Relaxed structures: Pm-3m PrCd(100) on F-43m CdS(100)

5 cells of PrCd(100) on 4 of CdS(100), with [02-1] along [01-1]; the film is strained by −3.7% and −3.7% in the plane and +7.1% along its normal. The learned potential PET-MAD placed the film on the substrate, for up to three pairs of terminations. DFT then relaxed up to 6 Å on each side of the interface, with the rest of the substrate held and the rest of the film rigid, and the same atoms of each slab alone.

The interface (47 Cd, 15 Pr and 32 S atoms), relaxed in r2SCAN+rVV10:
94
Lattice="0 8.2902 0 -8.2902 0 0 0 0 48" pbc="T T F"
Cd -4.143 4.137 7.174
Cd -8.288 8.282 7.174
S -6.468 4.144 7.378
S -1.817 4.143 7.375
S -5.963 8.288 7.375
S -2.323 8.289 7.378
Cd -6.217 2.069 8.866
Cd -2.072 2.071 8.868
Cd -6.217 6.216 8.868
Cd -2.072 6.214 8.866
S -4.145 2.085 10.35
S 0.001 2.061 10.351
S -4.144 6.206 10.351
S 0 6.23 10.35
Cd -4.145 0 11.8
Cd 0 0 11.8
Cd -4.145 4.145 11.8
Cd 0 4.145 11.8
S -6.218 0 13.266
S -2.072 0 13.266
S -6.218 4.145 13.266
S -2.072 4.145 13.266
Cd -6.218 2.072 14.732
Cd -2.072 2.072 14.732
Cd -6.218 6.218 14.732
Cd -2.072 6.218 14.732
S -4.145 2.072 16.197
S 0 2.072 16.197
S -4.145 6.218 16.197
S 0 6.218 16.197
Cd -4.145 0 17.663
Cd 0 0 17.663
Cd -4.145 4.145 17.663
Cd 0 4.145 17.663
S -6.218 0 19.128
S -2.072 0 19.128
S -6.218 4.145 19.128
S -2.072 4.145 19.128
Cd -6.218 2.072 20.593
Cd -2.072 2.072 20.593
Cd -6.218 6.218 20.593
Cd -2.072 6.218 20.593
S -4.145 2.072 22.059
S 0 2.072 22.059
S -4.145 6.218 22.059
S 0 6.218 22.059
Cd -4.145 0 23.524
Cd 0 0 23.524
Cd -4.145 4.145 23.524
Cd 0 4.145 23.524
S -2.063 0.079 25.024
S -6.225 4.013 24.959
S -2.085 4.145 24.974
S -6.202 8.216 25.042
Cd -1.968 6.241 26.349
Cd -7.089 2.01 26.402
Cd -6.055 6.052 26.388
Cd -1.722 2.075 26.674
S -8.245 5.704 27.999
S -3.978 6.733 28.037
S -5.626 3.186 28.377
Cd -7.317 8.234 28.408
Cd -3.076 3.718 28.618
Pr -0.08 2.973 29.369
Pr -4.324 1.003 29.641
S -1.401 0.588 29.899
Pr -5.769 5.472 29.977
Pr -1.945 6.209 30.243
Pr -7.322 8.262 31.55
Cd -6.204 2.763 32.211
Cd -3.119 3.733 32.158
Cd -8.07 5.207 32.314
Cd -4.412 7.307 32.364
Cd -1.976 0.748 32.494
Pr -0.598 2.996 34.412
Pr -5.508 4.976 34.394
Pr -4.162 1.527 34.493
Pr -2.186 6.327 34.464
Pr -7.35 8.059 34.603
Cd -1.48 0.633 36.592
Cd -6.454 2.291 36.592
Cd -3.138 3.949 36.592
Cd -8.112 5.607 36.592
Cd -4.796 7.265 36.592
Pr -3.972 1.454 38.695
Pr -0.656 3.112 38.695
Pr -5.63 4.77 38.695
Pr -2.314 6.428 38.695
Pr -7.288 8.086 38.695
Cd -1.483 0.626 40.694
Cd -6.457 2.284 40.694
Cd -3.141 3.942 40.694
Cd -8.115 5.6 40.694
Cd -4.799 7.258 40.694

The strained slab of Pm-3m PrCd(100) alone (15 Cd and 15 Pr atoms), relaxed in r2SCAN+rVV10:
30
Lattice="0 8.2902 0 -8.2902 0 0 0 0 24" pbc="T T F"
Pr -4.016 1.458 7.134
Pr -0.7 3.116 7.134
Pr -5.674 4.774 7.134
Pr -2.358 6.433 7.134
Pr -7.332 8.091 7.134
Cd -1.529 0.63 9.011
Cd -6.503 2.288 9.011
Cd -3.187 3.946 9.011
Cd -8.161 5.604 9.011
Cd -4.845 7.262 9.011
Pr -4.016 1.459 11.045
Pr -0.7 3.117 11.045
Pr -5.673 4.775 11.045
Pr -2.357 6.433 11.045
Pr -7.332 8.091 11.045
Cd -1.528 0.631 13.086
Cd -6.502 2.289 13.086
Cd -3.186 3.947 13.086
Cd -8.16 5.605 13.086
Cd -4.844 7.263 13.086
Pr -4.02 1.452 15.189
Pr -0.704 3.11 15.189
Pr -5.678 4.768 15.189
Pr -2.362 6.426 15.189
Pr -7.336 8.084 15.189
Cd -1.531 0.624 17.188
Cd -6.505 2.282 17.188
Cd -3.189 3.941 17.188
Cd -8.163 5.598 17.188
Cd -4.847 7.257 17.188

The interface (47 Cd, 15 Pr and 32 S atoms), relaxed in r2SCAN+rVV10:
94
Lattice="0 8.2902 0 -8.2902 0 0 0 0 50.4" pbc="T T F"
S -6.318 4.136 7.563
S -2.173 8.281 7.563
Cd -2.044 1.603 9.309
Cd -6.193 2.537 9.321
Cd -6.189 5.748 9.309
Cd -2.048 6.682 9.321
S -8.282 2.068 10.724
S -4.129 2.076 10.721
S -8.274 6.221 10.721
S -4.137 6.213 10.724
Cd -4.167 0.001 12.192
Cd -4.126 4.144 12.198
Cd -0.021 4.146 12.192
Cd -8.271 8.289 12.198
S -6.218 0 13.651
S -2.072 0 13.651
S -6.218 4.145 13.651
S -2.072 4.145 13.651
Cd -6.218 2.072 15.116
Cd -2.072 2.072 15.116
Cd -6.218 6.218 15.116
Cd -2.072 6.218 15.116
S -4.145 2.072 16.582
S 0 2.072 16.582
S -4.145 6.218 16.582
S 0 6.218 16.582
Cd -4.145 0 18.047
Cd 0 0 18.047
Cd -4.145 4.145 18.047
Cd 0 4.145 18.047
S -6.218 0 19.513
S -2.072 0 19.513
S -6.218 4.145 19.513
S -2.072 4.145 19.513
Cd -6.218 2.072 20.978
Cd -2.072 2.072 20.978
Cd -6.218 6.218 20.978
Cd -2.072 6.218 20.978
S -4.145 2.072 22.444
S 0 2.072 22.444
S -4.145 6.218 22.444
S 0 6.218 22.444
Cd -4.145 0 23.909
Cd 0 0 23.909
Cd -4.145 4.145 23.909
Cd 0 4.145 23.909
S -6.218 0 25.375
S -2.072 0 25.375
S -6.218 4.145 25.375
S -2.072 4.145 25.375
Cd -6.123 2.039 26.829
Cd -1.929 2.11 26.827
Cd -2.187 6.176 26.872
Cd -6.306 6.261 26.863
S -3.983 1.51 28.196
S -8.13 2.622 28.28
S -4.298 5.662 28.336
S -0.157 6.759 28.305
Cd -7.416 4.854 29.64
Cd -0.776 0.727 29.694
Cd -4.882 3.309 29.702
Cd -3.423 7.661 29.68
S -6.164 8.257 31.146
S -2.001 4.132 31.513
Pr -4.733 5.612 31.743
Pr -7.573 2.623 31.794
Pr -0.659 6.7 31.76
Pr -3.303 1.578 31.925
Pr -6.133 8.229 33.838
Cd -7.149 5.251 34.204
Cd -3.144 7.288 34.239
Cd -0.819 0.908 34.277
Cd -5.235 2.962 34.269
Cd -2.013 4.138 34.289
Pr -3.062 1.67 36.473
Pr -7.871 3.1 36.49
Pr -4.473 5.18 36.477
Pr -0.963 6.566 36.48
Pr -6.179 0.008 36.816
Cd -0.362 0.819 38.703
Cd -5.336 2.477 38.703
Cd -2.02 4.135 38.703
Cd -6.994 5.793 38.703
Cd -3.678 7.451 38.703
Pr -2.854 1.639 40.807
Pr -7.828 3.297 40.807
Pr -4.512 4.955 40.807
Pr -1.196 6.614 40.807
Pr -6.17 8.272 40.807
Cd -0.365 0.812 42.805
Cd -5.34 2.47 42.805
Cd -2.023 4.128 42.805
Cd -6.997 5.786 42.805
Cd -3.682 7.444 42.805

The interface (47 Cd, 15 Pr and 32 S atoms), relaxed in r2SCAN+rVV10:
94
Lattice="0 8.2902 0 -8.2902 0 0 0 0 48" pbc="T T F"
S -6.318 4.136 6.741
S -2.173 8.281 6.741
Cd -2.044 1.603 8.488
Cd -6.193 2.537 8.499
Cd -6.189 5.748 8.488
Cd -2.048 6.682 8.499
S -8.282 2.068 9.902
S -4.129 2.076 9.899
S -8.274 6.221 9.899
S -4.137 6.213 9.902
Cd -4.167 0.001 11.371
Cd -4.126 4.144 11.376
Cd -0.021 4.146 11.371
Cd -8.271 8.289 11.376
S -6.218 0 12.829
S -2.072 0 12.829
S -6.218 4.145 12.829
S -2.072 4.145 12.829
Cd -6.218 2.072 14.294
Cd -2.072 2.072 14.294
Cd -6.218 6.218 14.294
Cd -2.072 6.218 14.294
S -4.145 2.072 15.76
S 0 2.072 15.76
S -4.145 6.218 15.76
S 0 6.218 15.76
Cd -4.145 0 17.225
Cd 0 0 17.225
Cd -4.145 4.145 17.225
Cd 0 4.145 17.225
S -6.218 0 18.691
S -2.072 0 18.691
S -6.218 4.145 18.691
S -2.072 4.145 18.691
Cd -6.218 2.072 20.156
Cd -2.072 2.072 20.156
Cd -6.218 6.218 20.156
Cd -2.072 6.218 20.156
S -4.145 2.072 21.622
S 0 2.072 21.622
S -4.145 6.218 21.622
S 0 6.218 21.622
Cd -4.145 0 23.087
Cd 0 0 23.087
Cd -4.145 4.145 23.087
Cd 0 4.145 23.087
S -6.218 0 24.553
S -2.072 0 24.553
S -6.218 4.145 24.553
S -2.072 4.145 24.553
Cd -6.201 2.038 26.022
Cd -2.061 2.082 25.984
Cd -6.166 6.249 26.012
Cd -2.107 6.21 26.042
S -8.267 6.263 27.439
S -0.026 1.873 27.459
S -4.103 2.11 27.455
S -4.151 6.33 27.573
Cd -7.795 4.039 28.61
Cd -4.637 4.175 28.877
Cd -3.683 0.158 29.083
Cd -0.197 8.187 29.198
S -6.069 0.947 30.385
S -1.688 4.578 30.418
Cd -1.868 1.592 30.768
Cd -7.737 5.912 30.889
Cd -6.442 3.388 30.994
Cd -5.096 6.917 31.132
Cd -3.862 4.404 31.693
Pr -2.149 7.031 32.119
Pr -7.537 0.407 32.67
Pr -4.357 1.575 32.799
Pr -0.969 3.61 33.056
Pr -6.089 5.304 33.611
Cd -3.341 4.466 34.913
Cd -0.489 6.246 34.934
Cd -1.858 0.958 34.967
Cd -6.752 2.573 35.112
Cd -5.095 7.86 35.097
Pr -7.645 0.271 37.045
Pr -4.329 1.929 37.045
Pr -1.012 3.587 37.045
Pr -5.987 5.245 37.045
Pr -2.671 6.903 37.045
Cd -1.839 1.097 39.223
Cd -6.813 2.755 39.223
Cd -3.497 4.413 39.223
Cd -0.181 6.071 39.223
Cd -5.155 7.729 39.223
Pr -7.645 0.264 41.205
Pr -4.329 1.922 41.205
Pr -1.013 3.58 41.205
Pr -5.987 5.238 41.205
Pr -2.671 6.896 41.205

The strained slab of Pm-3m PrCd(100) alone (15 Cd and 15 Pr atoms), relaxed in r2SCAN+rVV10:
30
Lattice="0 8.2902 0 -8.2902 0 0 0 0 24" pbc="T T F"
Cd -1.868 0.904 6.919
Cd -6.842 2.562 6.919
Cd -3.526 4.22 6.919
Cd -0.21 5.878 6.919
Cd -5.184 7.536 6.919
Pr -7.671 0.075 8.911
Pr -4.355 1.733 8.911
Pr -1.039 3.391 8.911
Pr -6.013 5.049 8.911
Pr -2.697 6.707 8.911
Cd -1.868 0.904 11.002
Cd -6.842 2.562 11.002
Cd -3.526 4.221 11.002
Cd -0.21 5.878 11.002
Cd -5.184 7.537 11.002
Pr -7.672 0.075 13.027
Pr -4.356 1.733 13.027
Pr -1.04 3.391 13.027
Pr -6.014 5.049 13.027
Pr -2.698 6.707 13.027
Cd -1.866 0.902 15.206
Cd -6.84 2.559 15.206
Cd -3.524 4.218 15.206
Cd -0.208 5.876 15.206
Cd -5.182 7.534 15.206
Pr -7.672 0.068 17.187
Pr -4.356 1.726 17.187
Pr -1.04 3.384 17.187
Pr -6.014 5.042 17.187
Pr -2.698 6.7 17.187
